Relaxed structures: Fm-3m GeTe(100) on I41/amd TbPO4(110)

5 cells of GeTe(100) on 3 of TbPO4(110), with [001] along [001]; the film is strained by +1.6% and −1.8% in the plane and +0.2% along its normal. The learned potential PET-MAD placed the film on the substrate, for up to three pairs of terminations. DFT then relaxed up to 6 Å on each side of the interface, with the rest of the substrate held and the rest of the film rigid, and the same atoms of each slab alone.

The interface (40 Ge, 96 O, 24 P, 24 Tb and 40 Te atoms), relaxed in r2SCAN+rVV10:
224
Lattice="3.1848 5.132 0 -13.9971 5.132 0 0 0 56" pbc="T T F"
O -1.213 1.258 6.916
O -7.044 3.864 6.905
O -1.316 3.864 6.905
O -9.483 6.39 6.916
O -3.756 6.39 6.916
O -9.586 8.996 6.905
P -1.271 2.564 7.708
P -9.54 7.696 7.708
P -3.813 7.696 7.708
Tb -11.137 5.13 7.912
Tb -5.41 5.13 7.912
Tb 0.318 5.13 7.912
O -2.55 2.287 8.599
O -5.729 2.847 8.61
O -0.001 2.847 8.61
O -10.82 7.419 8.599
O -5.092 7.419 8.599
O -8.271 7.979 8.61
O -9.517 4.786 9.417
O -3.789 4.786 9.417
O 1.938 4.786 9.417
O -12.756 5.481 9.412
O -7.029 5.481 9.412
O -1.302 5.481 9.412
Tb -4.135 2.566 10.228
Tb 1.592 2.566 10.228
Tb -6.677 7.698 10.228
P -0.001 0.001 10.257
P -8.271 5.133 10.257
P -2.544 5.133 10.257
O -0.206 1.265 11.106
O -8.062 3.867 11.102
O -2.335 3.866 11.102
O -8.476 6.397 11.106
O -2.749 6.397 11.106
O -10.605 8.998 11.102
O -3.074 1.263 11.813
O -5.196 3.868 11.813
O 0.532 3.868 11.813
O -11.344 6.395 11.813
O -5.616 6.395 11.813
O -7.738 9 11.813
Tb -6.999 2.566 12.669
Tb -1.271 2.566 12.669
P -11.133 5.132 12.669
P -5.406 5.132 12.669
P 0.321 5.132 12.669
Tb -9.541 7.698 12.669
O -12.361 4.769 13.521
O -6.634 4.769 13.521
O -0.907 4.769 13.521
O -9.906 5.495 13.521
O -4.179 5.495 13.521
O 1.549 5.495 13.521
O -5.362 2.203 14.25
O 0.365 2.203 14.25
O -2.907 2.929 14.25
O -7.905 7.335 14.25
O -11.177 8.061 14.25
O -5.45 8.061 14.25
Tb 0 0 15.102
P -4.135 2.566 15.102
P 1.592 2.566 15.102
Tb -8.27 5.132 15.102
Tb -2.542 5.132 15.102
P -6.677 7.698 15.102
O -10.082 3.827 15.954
O -4.355 3.827 15.954
O 1.372 3.827 15.954
O -12.185 6.437 15.954
O -6.457 6.437 15.954
O -0.73 6.437 15.954
O -1.051 1.305 16.683
O -7.219 3.827 16.683
O -1.491 3.827 16.683
O -9.321 6.437 16.683
O -3.594 6.437 16.683
O -9.761 8.959 16.683
P -6.999 2.566 17.535
P -1.271 2.566 17.535
Tb -11.133 5.132 17.535
Tb -5.406 5.132 17.535
Tb 0.321 5.132 17.535
P -9.541 7.698 17.535
O -2.499 2.203 18.387
O -5.771 2.929 18.387
O -0.044 2.929 18.387
O -10.769 7.335 18.387
O -5.041 7.335 18.387
O -8.313 8.061 18.387
O -9.497 4.769 19.117
O -3.77 4.769 19.117
O 1.957 4.769 19.117
O -12.77 5.495 19.117
O -7.042 5.495 19.117
O -1.315 5.495 19.117
P 0 0 19.968
Tb -4.135 2.566 19.968
Tb 1.592 2.566 19.968
P -8.27 5.132 19.968
P -2.542 5.132 19.968
Tb -6.677 7.698 19.968
O -0.215 1.266 20.819
O -8.055 3.866 20.819
O -2.322 3.869 20.822
O -8.492 6.394 20.823
O -2.763 6.395 20.823
O -10.591 9.002 20.823
O -3.073 1.258 21.554
O -5.197 3.87 21.555
O 0.561 3.867 21.564
O -11.357 6.394 21.572
O -5.646 6.394 21.563
O -7.73 9.002 21.572
Tb -1.258 2.565 22.404
P -11.136 5.132 22.423
P -5.429 5.127 22.413
P 0.343 5.134 22.413
Tb -9.543 7.698 22.415
Tb -3.828 7.696 22.405
O -12.367 4.776 23.282
O -6.671 4.762 23.252
O -0.901 4.769 23.253
O -9.904 5.49 23.279
O -4.186 5.492 23.255
O 1.586 5.499 23.252
O -5.413 2.243 24.001
O 0.351 2.249 24.035
O -2.866 2.883 23.995
O -7.969 7.337 24.025
O -5.44 8.016 24.029
O -11.116 8.054 24.029
Tb -8.315 5.1 24.839
Tb -2.545 5.125 24.774
Tb -13.953 5.163 24.848
P -4.138 2.563 24.866
P 1.605 2.648 24.891
P -6.694 7.623 24.888
O 1.459 3.959 25.647
O -6.542 6.312 25.645
O -4.258 3.857 25.668
O -0.827 6.395 25.661
O -10.031 3.744 25.763
O -12.248 6.53 25.776
Te -9.911 9.553 28.141
Te -8.936 5.678 28.173
Te -0.145 3.322 28.281
Te -4.861 6.655 28.29
Ge -11.837 6.909 28.264
Ge -7.315 8.491 28.279
Ge -1.723 1.078 28.448
Ge -6.451 4.376 28.396
Te -4.08 2.468 28.496
Ge -2.454 5.362 28.472
Ge -0.076 3.561 31.105
Ge -4.944 6.836 31.096
Ge -10.116 9.545 31.117
Te -1.656 0.801 31.213
Ge -4.102 2.655 31.203
Te -6.528 4.065 31.179
Te -2.491 5 31.222
Ge -9.009 5.826 31.158
Te -11.524 7.039 31.172
Te -7.391 8.182 31.167
Ge -1.591 0.922 34.215
Te -4.072 2.461 34.215
Te 0.001 3.487 34.215
Ge -6.553 4.001 34.215
Ge -2.48 5.027 34.215
Te -9.034 5.54 34.215
Te -4.961 6.567 34.215
Ge -11.515 7.08 34.215
Ge -7.442 8.106 34.215
Te -9.923 9.646 34.215
Te -1.591 0.922 37.192
Ge -4.072 2.461 37.192
Ge 0.001 3.487 37.192
Te -6.553 4.001 37.192
Te -2.48 5.027 37.192
Ge -9.034 5.54 37.192
Ge -4.961 6.567 37.192
Te -11.515 7.08 37.192
Te -7.442 8.106 37.192
Ge -9.923 9.646 37.192
Ge -1.591 0.922 40.17
Te -4.072 2.461 40.17
Te 0.001 3.487 40.17
Ge -6.553 4.001 40.17
Ge -2.48 5.027 40.17
Te -9.034 5.54 40.17
Te -4.961 6.567 40.17
Ge -11.515 7.08 40.17
Ge -7.442 8.106 40.17
Te -9.923 9.646 40.17
Te -1.591 0.922 43.148
Ge -4.072 2.461 43.148
Ge 0.001 3.487 43.148
Te -6.553 4.001 43.148
Te -2.48 5.027 43.148
Ge -9.034 5.54 43.148
Ge -4.961 6.567 43.148
Te -11.515 7.08 43.148
Te -7.442 8.106 43.148
Ge -9.923 9.646 43.148
Te -4.108 2.363 46.162
Te -0.034 3.39 46.162
Te -9.07 5.443 46.162
Te -4.996 6.469 46.162
Te -9.958 9.548 46.162
Ge -1.565 1.015 46.267
Ge -6.526 4.094 46.267
Ge -2.453 5.12 46.267
Ge -11.488 7.173 46.267
Ge -7.415 8.2 46.267
Ge -4.029 2.624 48.939
Ge 0.045 3.65 48.939
Ge -8.991 5.703 48.939
Ge -4.917 6.729 48.939
Ge -9.879 9.808 48.939
Te -1.631 0.8 49.113
Te -6.593 3.879 49.113
Te -2.52 4.906 49.113
Te -11.555 6.959 49.113
Te -7.482 7.985 49.113

The strained slab of Fm-3m GeTe(100) alone (40 Ge and 40 Te atoms), relaxed in r2SCAN+rVV10:
80
Lattice="3.1848 5.132 0 -13.9971 5.132 0 0 0 34.56" pbc="T T F"
Te -4.021 2.575 6.839
Te 0.052 3.601 6.839
Te -8.983 5.654 6.839
Te -4.91 6.68 6.839
Te -9.872 9.759 6.839
Ge -1.76 0.863 7.041
Ge -6.722 3.942 7.041
Ge -2.649 4.969 7.041
Ge -11.684 7.021 7.041
Ge -7.611 8.048 7.041
Ge -4.195 2.439 9.671
Ge -0.122 3.465 9.671
Ge -9.157 5.518 9.671
Ge -5.084 6.544 9.671
Ge -10.046 9.623 9.671
Te -1.547 1.026 9.793
Te -6.509 4.105 9.793
Te -2.436 5.131 9.793
Te -11.471 7.184 9.793
Te -7.397 8.211 9.793
Ge -1.611 0.97 12.818
Te -4.092 2.51 12.818
Te -0.018 3.536 12.818
Ge -6.573 4.05 12.818
Ge -2.499 5.076 12.818
Te -9.054 5.589 12.818
Te -4.98 6.615 12.818
Ge -11.535 7.129 12.818
Ge -7.461 8.155 12.818
Te -9.942 9.695 12.818
Te -1.611 0.97 15.796
Ge -4.092 2.51 15.796
Ge -0.018 3.536 15.796
Te -6.573 4.05 15.796
Te -2.499 5.076 15.796
Ge -9.054 5.589 15.796
Ge -4.98 6.615 15.796
Te -11.535 7.129 15.796
Te -7.461 8.155 15.796
Ge -9.942 9.695 15.796
Ge -1.611 0.97 18.773
Te -4.092 2.51 18.773
Te -0.018 3.536 18.773
Ge -6.573 4.05 18.773
Ge -2.499 5.076 18.773
Te -9.054 5.589 18.773
Te -4.98 6.615 18.773
Ge -11.535 7.129 18.773
Ge -7.461 8.155 18.773
Te -9.942 9.695 18.773
Te -1.611 0.97 21.751
Ge -4.092 2.51 21.751
Ge -0.018 3.536 21.751
Te -6.573 4.05 21.751
Te -2.499 5.076 21.751
Ge -9.054 5.589 21.751
Ge -4.98 6.615 21.751
Te -11.535 7.129 21.751
Te -7.461 8.155 21.751
Ge -9.942 9.695 21.751
Te -4.127 2.412 24.765
Te -0.054 3.439 24.765
Te -9.089 5.491 24.765
Te -5.016 6.518 24.765
Te -9.978 9.597 24.765
Ge -1.584 1.064 24.87
Ge -6.546 4.143 24.87
Ge -2.473 5.169 24.87
Ge -11.508 7.222 24.87
Ge -7.434 8.248 24.87
Ge -4.048 2.672 27.543
Ge 0.025 3.699 27.543
Ge -9.01 5.752 27.543
Ge -4.937 6.778 27.543
Ge -9.899 9.857 27.543
Te -1.651 0.849 27.717
Te -6.613 3.928 27.717
Te -2.539 4.955 27.717
Te -11.575 7.007 27.717
Te -7.501 8.034 27.717
